Relaxed structures: P-6m2 TaN(10-10) on F-43m BeS(110)

6 cells of TaN(10-10) on 3 of BeS(110), with [1-210] along [1-1-2]; the film is strained by +1.7% and −2.5% in the plane and +0.1% along its normal. The learned potential PET-MAD placed the film on the substrate, for up to three pairs of terminations. DFT then relaxed up to 6 Å on each side of the interface, with the rest of the substrate held and the rest of the film rigid, and the same atoms of each slab alone.

The interface (33 Be, 30 N, 33 S and 30 Ta atoms), relaxed in r2SCAN+rVV10:
126
Lattice="3.4399 4.8647 0 -6.8798 4.8647 0 0 0 44.8" pbc="T T F"
S -1.722 3.59 6.948
S 1.717 3.59 6.948
S -1.722 8.455 6.948
Be -3.442 4.526 7.439
Be -0.002 4.526 7.439
Be -3.442 9.39 7.439
Be -1.718 2.434 8.698
Be 1.722 2.434 8.698
Be -1.718 7.299 8.698
S 0.002 1.22 8.755
S -3.438 6.085 8.755
S 0.002 6.085 8.755
S -1.719 3.641 10.453
S 1.72 3.641 10.453
Be -3.439 4.861 10.484
Be 0.001 4.861 10.484
S -1.719 8.506 10.453
Be -3.439 9.726 10.484
S 0 1.216 12.177
Be -1.72 2.432 12.177
Be 1.72 2.432 12.177
S -3.44 6.081 12.177
S 0 6.081 12.177
Be -1.72 7.297 12.177
Be 0 0 13.897
S -5.16 3.649 13.897
S -1.72 3.648 13.897
S 1.72 3.648 13.897
Be -3.44 4.865 13.897
Be 0 4.865 13.897
S 0 1.216 15.617
Be -1.72 2.432 15.617
Be 1.72 2.432 15.617
S -3.44 6.081 15.617
S 0 6.081 15.617
Be -1.72 7.297 15.617
Be 0 0 17.337
S -5.16 3.648 17.337
S -1.72 3.648 17.337
S 1.72 3.648 17.337
Be -3.44 4.865 17.337
Be 0 4.865 17.337
S 0 1.216 19.057
Be -1.72 2.432 19.057
Be 1.72 2.432 19.057
S -3.44 6.081 19.057
S 0 6.081 19.057
Be -1.72 7.297 19.057
S -1.719 3.638 20.768
S 1.724 3.638 20.781
Be -3.436 4.862 20.755
Be 0.002 4.854 20.752
S -1.713 8.507 20.767
Be -3.434 9.722 20.755
S 0.007 1.223 22.481
Be -1.716 2.426 22.516
S -3.426 6.094 22.483
S 0.004 6.075 22.481
Be -5.15 7.295 22.546
Be -1.703 7.303 22.519
Be 0.002 4.549 23.832
Be -3.423 4.568 23.83
Be -3.432 9.434 23.837
S -1.722 3.575 24.243
S -1.707 8.479 24.236
S 1.729 3.608 24.282
N -0.251 3.147 27.134
N -2.552 4.78 27.123
N 1.464 5.584 27.115
N -4.839 6.376 27.119
N -0.823 7.188 27.134
N -3.122 8.829 27.129
Ta 0.034 1.12 27.733
Ta -2.259 2.741 27.708
Ta 1.752 3.548 27.697
Ta -4.554 4.361 27.722
Ta -0.539 5.174 27.737
Ta -2.832 6.795 27.727
N -1.113 1.929 29.474
N -3.405 3.551 29.47
N 0.609 4.362 29.472
N -5.699 5.172 29.477
N -1.686 5.983 29.48
N -3.981 7.605 29.469
Ta 0.895 2.336 30.313
Ta -1.399 3.955 30.315
Ta 2.613 4.765 30.313
Ta -3.693 5.578 30.314
Ta 0.322 6.39 30.314
Ta -1.973 8.01 30.315
N -0.252 3.146 32.018
N -2.545 4.768 32.018
N 1.468 5.578 32.018
N -4.838 6.389 32.018
N -0.825 7.2 32.018
N -3.118 8.822 32.018
Ta 0.033 1.117 32.862
Ta -2.26 2.739 32.862
Ta 1.753 3.55 32.862
Ta -4.554 4.36 32.862
Ta -0.54 5.171 32.862
Ta -2.834 6.793 32.862
N -1.112 1.928 34.55
N -3.406 3.55 34.55
N 0.608 4.361 34.55
N -5.699 5.171 34.55
N -1.686 5.982 34.55
N -3.979 7.604 34.55
Ta 0.896 2.333 35.396
Ta -1.397 3.955 35.396
Ta 2.617 4.766 35.396
Ta -3.69 5.577 35.396
Ta 0.323 6.387 35.396
Ta -1.97 8.009 35.396
N -0.247 3.148 37.089
N -2.54 4.77 37.089
N 1.473 5.58 37.089
N -4.833 6.391 37.089
N -0.82 7.202 37.089
N -3.113 8.823 37.089
Ta 0.039 1.121 37.921
Ta -2.254 2.743 37.921
Ta 1.759 3.553 37.921
Ta -4.548 4.364 37.921
Ta -0.534 5.175 37.921
Ta -2.828 6.797 37.921

The strained slab of P-6m2 TaN(10-10) alone (30 N and 30 Ta atoms), relaxed in r2SCAN+rVV10:
60
Lattice="3.4399 4.8647 0 -6.8798 4.8647 0 0 0 24" pbc="T T F"
N -0.241 3.137 6.607
N -2.534 4.759 6.606
N 1.479 5.57 6.606
N -4.827 6.38 6.606
N -0.814 7.191 6.605
N -3.107 8.813 6.605
Ta 0.046 1.11 7.206
Ta -2.247 2.732 7.206
Ta 1.766 3.543 7.206
Ta -4.54 4.353 7.206
Ta -0.527 5.165 7.206
Ta -2.82 6.786 7.206
N -1.101 1.921 8.961
N -3.394 3.543 8.961
N 0.619 4.354 8.961
N -5.688 5.164 8.961
N -1.674 5.975 8.961
N -3.967 7.597 8.961
Ta 0.906 2.327 9.799
Ta -1.387 3.949 9.799
Ta 2.626 4.759 9.799
Ta -3.681 5.57 9.799
Ta 0.333 6.381 9.799
Ta -1.961 8.002 9.799
N -0.24 3.139 11.504
N -2.533 4.76 11.504
N 1.48 5.571 11.504
N -4.827 6.382 11.504
N -0.813 7.192 11.504
N -3.107 8.814 11.504
Ta 0.045 1.11 12.349
Ta -2.249 2.731 12.349
Ta 1.765 3.542 12.349
Ta -4.542 4.353 12.349
Ta -0.529 5.164 12.349
Ta -2.822 6.785 12.349
N -1.101 1.921 14.036
N -3.394 3.542 14.036
N 0.619 4.353 14.036
N -5.687 5.164 14.036
N -1.674 5.975 14.036
N -3.967 7.596 14.036
Ta 0.908 2.326 14.882
Ta -1.385 3.948 14.882
Ta 2.628 4.758 14.882
Ta -3.678 5.569 14.882
Ta 0.335 6.38 14.882
Ta -1.958 8.002 14.882
N -0.235 3.14 16.576
N -2.529 4.762 16.576
N 1.485 5.573 16.576
N -4.822 6.384 16.576
N -0.809 7.194 16.576
N -3.102 8.816 16.576
Ta 0.05 1.113 17.407
Ta -2.243 2.735 17.407
Ta 1.77 3.546 17.407
Ta -4.536 4.357 17.407
Ta -0.523 5.168 17.407
Ta -2.816 6.789 17.407
